Relaxed structures: R-3m BaNiF6(10-10) on P42/mmc PtS(101)

1 cell of BaNiF6(10-10) on 2 of PtS(101), with [0001] along [010]; the film is strained by +0.6% and −2.9% in the plane and +1.5% along its normal. The learned potential PET-MAD placed the film on the substrate, for up to three pairs of terminations. DFT then relaxed up to 6 Å on each side of the interface, with the rest of the substrate held and the rest of the film rigid, and the same atoms of each slab alone.

The interface (9 Ba, 54 F, 9 Ni, 32 Pt and 32 S atoms), relaxed in r2SCAN+rVV10:
136
Lattice="6.9529 0 0 0 7.0396 0 0 0 57.6" pbc="T T F"
S 0 3.448 6.977
S 3.476 3.448 6.977
Pt 1.737 2.14 7.769
Pt 5.214 2.14 7.769
Pt 0.003 5.553 7.785
Pt 3.479 5.553 7.785
S 0.001 0.762 8.433
S 3.477 0.762 8.433
S 0.002 5.122 9.988
S 3.478 5.122 9.988
Pt 0 0.27 10.707
Pt 3.477 0.27 10.707
Pt 1.74 3.781 10.703
Pt 5.217 3.781 10.703
S 0.002 2.452 11.464
S 3.478 2.452 11.464
S 0 6.826 12.97
S 3.476 6.826 12.97
Pt 0 1.975 13.725
Pt 3.476 1.975 13.725
Pt 1.738 5.495 13.725
Pt 5.215 5.495 13.725
S 0 4.164 14.481
S 3.476 4.164 14.481
S 0 1.503 15.993
S 3.476 1.503 15.993
Pt 1.738 0.172 16.748
Pt 5.215 0.172 16.748
Pt 0 3.692 16.748
Pt 3.476 3.692 16.748
S 0 5.881 17.504
S 3.476 5.881 17.504
S 0 3.22 19.015
S 3.476 3.22 19.015
Pt 1.738 1.889 19.771
Pt 5.215 1.889 19.771
Pt 0 5.409 19.771
Pt 3.476 5.409 19.771
S 0 0.558 20.527
S 3.476 0.558 20.527
S 0 4.937 22.038
S 3.476 4.937 22.038
Pt 0 0.086 22.794
Pt 3.476 0.086 22.794
Pt 1.738 3.606 22.794
Pt 5.215 3.606 22.794
S 0 2.275 23.55
S 3.476 2.275 23.55
S 3.476 6.646 25.064
S 0.003 6.663 25.08
Pt 3.485 1.798 25.794
Pt 6.946 1.815 25.838
Pt 1.737 5.336 25.899
Pt 5.219 5.344 25.904
S 3.49 3.976 26.61
S 6.942 3.976 26.652
S 3.456 1.217 27.997
S 0.012 1.285 28.091
Pt 1.73 6.88 28.648
Pt 5.205 6.887 28.665
Pt 3.32 3.414 28.762
Pt 0.132 3.538 28.846
S 3.453 5.584 29.505
S 6.948 5.68 29.54
F 2.959 2.347 30.541
F 0.453 3.335 30.953
F 0.712 0.956 31.309
Ni 1.671 2.287 31.953
Ba 5.177 2.199 32.243
F 2.651 3.651 32.572
F 0.264 5.609 32.734
F 2.8 1.104 32.752
F 5.072 6.88 33.245
F 0.556 2.376 33.398
F 5.077 4.475 33.447
Ni 6.135 5.738 34.12
Ba 2.625 5.78 34.198
F 0.209 0.003 34.756
F 4.928 2.202 34.874
F 0.222 4.586 34.975
F 2.792 3.458 35.544
F 5.033 5.843 35.524
F 2.773 1.015 35.574
Ba 0.375 2.241 36.304
Ni 3.841 2.236 36.296
F 4.907 1.028 37.017
F 4.907 3.451 37.023
F 2.584 5.763 36.983
F 2.775 2.237 37.719
F 0.452 4.547 37.684
F 0.454 6.976 37.684
Ni 1.52 5.761 38.413
Ba 4.998 5.761 38.413
F 0.266 2.243 39.107
F 2.589 4.547 39.141
F 2.589 6.971 39.148
F 5.087 1.027 39.808
F 5.089 3.457 39.808
F 0.457 5.757 39.843
Ba 2.68 2.241 40.537
Ni 6.156 2.241 40.537
F 4.902 5.763 41.231
F 0.271 1.028 41.265
F 0.271 3.451 41.272
F 2.769 4.547 41.932
F 2.772 6.976 41.932
F 5.092 2.237 41.967
Ba 0.362 5.761 42.661
Ni 3.838 5.761 42.661
F 2.584 2.243 43.356
F 4.907 4.547 43.389
F 4.907 6.971 43.396
F 0.452 1.027 44.056
F 0.454 3.457 44.056
F 2.775 5.757 44.092
Ni 1.516 2.241 44.786
Ba 4.982 2.243 44.788
F 2.574 1.019 45.523
F 2.571 3.463 45.529
F 0.353 5.768 45.548
F 0.442 2.238 46.207
F 5.168 4.536 46.195
F 5.169 7.001 46.21
Ba 2.758 5.762 46.928
Ni 6.198 5.763 46.954
F 4.756 2.256 47.7
F 0.289 4.55 47.723
F 0.289 6.969 47.739
F 5.11 5.753 48.338
F 2.66 0.974 48.454
F 2.649 3.512 48.462
Ba 0.203 2.244 48.979
Ni 3.716 2.247 49.175
F 4.792 1.037 49.868
F 4.775 3.461 49.882
F 2.62 2.233 50.56

The strained slab of R-3m BaNiF6(10-10) alone (9 Ba, 54 F and 9 Ni atoms), relaxed in r2SCAN+rVV10:
72
Lattice="6.9529 0 0 0 7.0396 0 0 0 33.6" pbc="T T F"
F 2.739 2.328 6.84
F 0.572 1.074 7.429
F 0.579 3.486 7.629
Ni 1.646 2.221 8.222
Ba 5.158 2.232 8.372
F 2.725 0.914 8.84
F 2.72 3.42 9.03
F 0.25 5.854 9.024
F 5.075 4.586 9.542
F 0.596 2.104 9.683
F 5.072 7.008 9.696
Ba 2.608 5.753 10.409
Ni 6.114 5.753 10.393
F 4.906 2.266 11.13
F 0.191 4.478 11.066
F 0.188 6.922 11.233
F 2.79 1.021 11.811
F 2.781 3.467 11.845
F 5.002 5.676 11.79
Ba 0.372 2.232 12.527
Ni 3.841 2.24 12.555
F 2.584 5.756 13.243
F 4.906 1.021 13.276
F 4.906 3.445 13.283
F 0.451 4.541 13.944
F 0.454 6.97 13.943
F 2.774 2.231 13.979
Ni 1.52 5.755 14.673
Ba 4.997 5.755 14.672
F 0.266 2.237 15.367
F 2.589 4.541 15.4
F 2.589 6.964 15.407
F 5.087 1.021 16.068
F 5.089 3.45 16.068
F 0.457 5.75 16.103
Ba 2.68 2.235 16.796
Ni 6.156 2.235 16.797
F 0.271 1.021 17.525
F 0.271 3.445 17.531
F 4.901 5.756 17.491
F 5.092 2.231 18.227
F 2.769 4.541 18.192
F 2.771 6.97 18.192
Ba 0.362 5.755 18.92
Ni 3.838 5.755 18.921
F 2.584 2.237 19.615
F 4.906 4.541 19.649
F 4.906 6.964 19.656
F 0.451 1.021 20.316
F 0.454 3.45 20.316
F 2.774 5.75 20.351
Ni 1.516 2.235 21.046
Ba 4.982 2.237 21.047
F 2.574 1.013 21.783
F 2.571 3.456 21.789
F 0.353 5.762 21.808
F 0.442 2.231 22.467
F 5.168 4.529 22.455
F 5.168 6.995 22.469
Ba 2.757 5.755 23.187
Ni 6.198 5.757 23.214
F 4.756 2.249 23.96
F 0.288 4.544 23.983
F 0.288 6.963 23.998
F 5.11 5.747 24.597
F 2.66 0.968 24.714
F 2.648 3.506 24.721
Ba 0.203 2.237 25.239
Ni 3.716 2.24 25.434
F 4.792 1.031 26.127
F 4.775 3.454 26.142
F 2.619 2.227 26.819
